Relaxed structures: Pn-3m SiC2N4(111) on R3m MoS2(0001)

1 cell of SiC2N4(111) on 9 of MoS2(0001), with [01-1] along [1-210]; the film is strained by +1.5% and +1.5% in the plane and −3.5% along its normal. The learned potential PET-MAD placed the film on the substrate, for up to three pairs of terminations. DFT then relaxed up to 6 Å on each side of the interface, with the rest of the substrate held and the rest of the film rigid, and the same atoms of each slab alone.

The interface (20 C, 36 Mo, 40 N, 72 S and 10 Si atoms), relaxed in r2SCAN+rVV10:
178
Lattice="9.5327 0 0 -4.7663 8.2555 0 0 0 53.76" pbc="T T F"
S 1.587 0.926 6.944
S 4.764 0.926 6.944
S 7.942 0.926 6.944
S -0.002 3.678 6.944
S 3.175 3.678 6.944
S 6.353 3.678 6.944
S -1.591 6.43 6.944
S 1.587 6.43 6.944
S 4.764 6.43 6.944
Mo -0.002 0.009 8.498
Mo 3.175 0.009 8.498
Mo 6.353 0.009 8.498
Mo -1.591 2.76 8.498
Mo 1.586 2.76 8.498
Mo 4.764 2.76 8.498
Mo -3.18 5.512 8.498
Mo -0.002 5.512 8.498
Mo 3.175 5.512 8.498
S 1.587 0.927 10.052
S 4.764 0.927 10.052
S 7.942 0.927 10.052
S -0.002 3.679 10.052
S 3.176 3.679 10.052
S 6.353 3.679 10.052
S -1.591 6.431 10.052
S 1.587 6.431 10.052
S 4.764 6.431 10.052
S 0 0 13.087
S 3.178 0 13.087
S 6.355 0 13.087
S -1.589 2.752 13.087
S 1.589 2.752 13.087
S 4.766 2.752 13.087
S -3.178 5.504 13.087
S 0 5.504 13.087
S 3.178 5.504 13.087
Mo 0 1.835 14.642
Mo 3.178 1.835 14.642
Mo 6.355 1.835 14.642
Mo -1.589 4.586 14.642
Mo 1.589 4.586 14.642
Mo 4.766 4.586 14.642
Mo -3.178 7.338 14.642
Mo 0 7.338 14.642
Mo 3.178 7.338 14.642
S 0 0 16.197
S 3.178 0 16.197
S 6.355 0 16.197
S -1.589 2.752 16.197
S 1.589 2.752 16.197
S 4.766 2.752 16.197
S -3.178 5.504 16.197
S 0 5.504 16.197
S 3.178 5.504 16.197
S 0 1.835 19.29
S 3.178 1.835 19.29
S 6.355 1.835 19.29
S -1.589 4.586 19.29
S 1.589 4.586 19.29
S 4.766 4.586 19.29
S -3.178 7.338 19.29
S 0 7.338 19.29
S 3.178 7.338 19.29
Mo 1.589 0.917 20.844
Mo 4.766 0.917 20.844
Mo 7.944 0.917 20.844
Mo 0 3.669 20.844
Mo 3.178 3.669 20.844
Mo 6.355 3.669 20.844
Mo -1.589 6.421 20.844
Mo 1.589 6.421 20.844
Mo 4.766 6.421 20.844
S 0 1.835 22.399
S 3.178 1.835 22.399
S 6.355 1.835 22.399
S -1.589 4.586 22.399
S 1.589 4.586 22.399
S 4.766 4.586 22.399
S -3.178 7.338 22.399
S 0 7.338 22.399
S 3.178 7.338 22.399
S 1.585 1.036 25.516
S 4.768 1.03 25.497
S 7.953 1.033 25.517
S 0.002 3.795 25.506
S 3.171 3.805 25.501
S 6.367 3.8 25.501
S -1.589 6.54 25.513
S 1.587 6.541 25.513
S 4.768 6.551 25.559
Mo 4.767 2.874 27.035
Mo 0.003 0.149 27.094
Mo 3.185 0.122 27.067
Mo 6.352 0.123 27.067
Mo -1.587 2.871 27.059
Mo 1.595 2.878 27.058
Mo -3.153 5.617 27.079
Mo -0.002 5.632 27.072
Mo 3.155 5.621 27.08
S 1.615 1.062 28.623
S 4.768 1.052 28.618
S 7.927 1.054 28.634
S 0.003 3.787 28.607
S 3.186 3.774 28.616
S 6.353 3.763 28.604
S 4.769 6.545 28.634
S -1.575 6.554 28.634
S 1.567 6.556 28.624
Si 4.768 6.56 30.961
N -0.003 7.596 30.969
C -2.473 5.001 31.437
N 5.958 5.496 31.373
N 3.249 6.073 31.374
N -4.43 8.114 31.39
N -1.419 4.439 31.456
N 1.355 4.6 31.503
C 2.296 5.331 31.457
C 0.192 1.043 31.592
C 4.751 0.273 31.712
N 0.099 2.214 31.785
Si -0.004 3.855 32.16
N 4.74 1.304 32.452
N -0.059 4.094 33.795
Si 4.779 1.358 34.116
N 4.985 2.978 34.641
N 6.078 0.435 34.76
N 3.314 0.767 34.818
C 2.399 0.007 35.025
C 7.184 0.013 34.992
C -0.022 4.089 34.996
C 4.796 4.123 34.965
N 4.518 5.251 35.32
N -3.22 7.444 35.302
N 3.515 7.905 35.324
Si 4.788 6.867 35.81
N 0.007 4.109 36.2
N 4.788 6.859 37.494
Si 0.022 4.121 37.886
N 1.296 3.083 38.363
N -1.513 3.56 38.397
N 0.309 5.739 38.372
C 2.418 2.764 38.69
C 7.165 2.759 38.722
C 4.745 6.84 38.693
C 0.029 6.875 38.662
N 6.313 1.941 38.999
N 3.515 2.401 39.021
N -0.249 8.003 39.017
Si 4.788 1.364 39.507
N 4.773 6.861 39.897
N 4.788 1.356 41.191
Si 4.789 6.873 41.583
N 0.309 0.236 42.069
N 6.062 5.835 42.06
N 3.253 6.312 42.094
C 4.745 1.337 42.39
C 0.029 1.371 42.359
C -2.348 5.516 42.387
C 2.399 5.511 42.42
N -0.191 2.551 42.532
N -1.235 5.131 42.638
N 1.508 4.751 42.664
Si 0.017 4.105 43.228
N 4.677 1.311 43.595
N 0.016 3.942 44.867
Si 4.84 1.358 45.226
N 4.349 5.359 45.646
Si 4.893 6.894 45.644
C 7.455 0.301 45.711
N 6.373 0.783 45.714
C 4.561 4.145 45.694
N 3.854 8.155 45.748
N 4.67 2.97 45.779
N -3.039 7.196 45.752
C -2.105 7.986 45.833
N 3.619 0.426 45.967
C -0.205 4.46 45.997
N -0.365 4.876 47.099

The strained slab of Pn-3m SiC2N4(111) alone (20 C, 40 N and 10 Si atoms), relaxed in r2SCAN+rVV10:
70
Lattice="9.5327 0 0 -4.7663 8.2555 0 0 0 30.24" pbc="T T F"
N 0.984 4.596 7.222
C 1.891 5.358 7.366
N -1.823 4.403 7.547
N 2.831 6.131 7.453
C -2.864 4.968 7.615
N 5.547 5.451 7.623
N -0.509 7.348 7.603
Si 4.372 6.556 7.736
C -0.155 1.079 7.924
N -0.227 2.26 7.924
N 4.74 8.12 7.9
C 4.445 0.195 7.989
Si -0.3 3.953 8.135
N 4.649 1.404 8.401
N -0.097 4.339 9.722
Si 4.707 1.577 10.053
N 4.927 3.225 10.531
N 6.023 0.692 10.73
N 3.25 1.018 10.804
C 7.125 0.246 10.925
C -0.081 4.322 10.929
C 4.737 4.357 10.898
C 2.339 0.241 10.958
N -3.279 7.678 11.235
N 4.458 5.484 11.253
N 3.456 8.139 11.257
Si 4.729 7.101 11.743
N -0.053 4.342 12.133
N 4.729 7.093 13.427
Si -0.037 4.355 13.819
N 1.236 3.317 14.296
N -1.573 3.794 14.33
N 0.249 5.973 14.305
C 2.359 2.998 14.623
C -0.03 7.108 14.595
C 4.685 7.074 14.626
C 7.106 2.993 14.655
N 6.253 2.174 14.932
N 3.456 2.635 14.954
N -0.308 8.236 14.95
Si 4.729 1.597 15.44
N 4.714 7.094 15.83
N 4.729 1.589 17.124
Si 4.729 7.106 17.516
N 0.249 0.469 18.002
N 6.003 6.069 17.993
N 3.194 6.546 18.027
C -0.03 1.605 18.292
C 4.685 1.57 18.323
C -2.407 5.75 18.32
C 2.339 5.745 18.353
N -0.25 2.784 18.465
N 1.449 4.984 18.598
N -1.294 5.365 18.571
Si -0.042 4.339 19.161
N 4.618 1.544 19.528
N -0.044 4.176 20.8
Si 4.781 1.592 21.159
C 7.395 0.535 21.644
N 6.314 1.017 21.647
C 4.502 4.378 21.627
N 4.29 5.593 21.579
Si 4.833 7.128 21.577
N 8.561 0.133 21.681
N 4.611 3.204 21.712
N -3.099 7.43 21.686
C -2.165 8.22 21.766
N 3.56 0.659 21.9
C -0.264 4.694 21.93
N -0.424 5.109 23.032
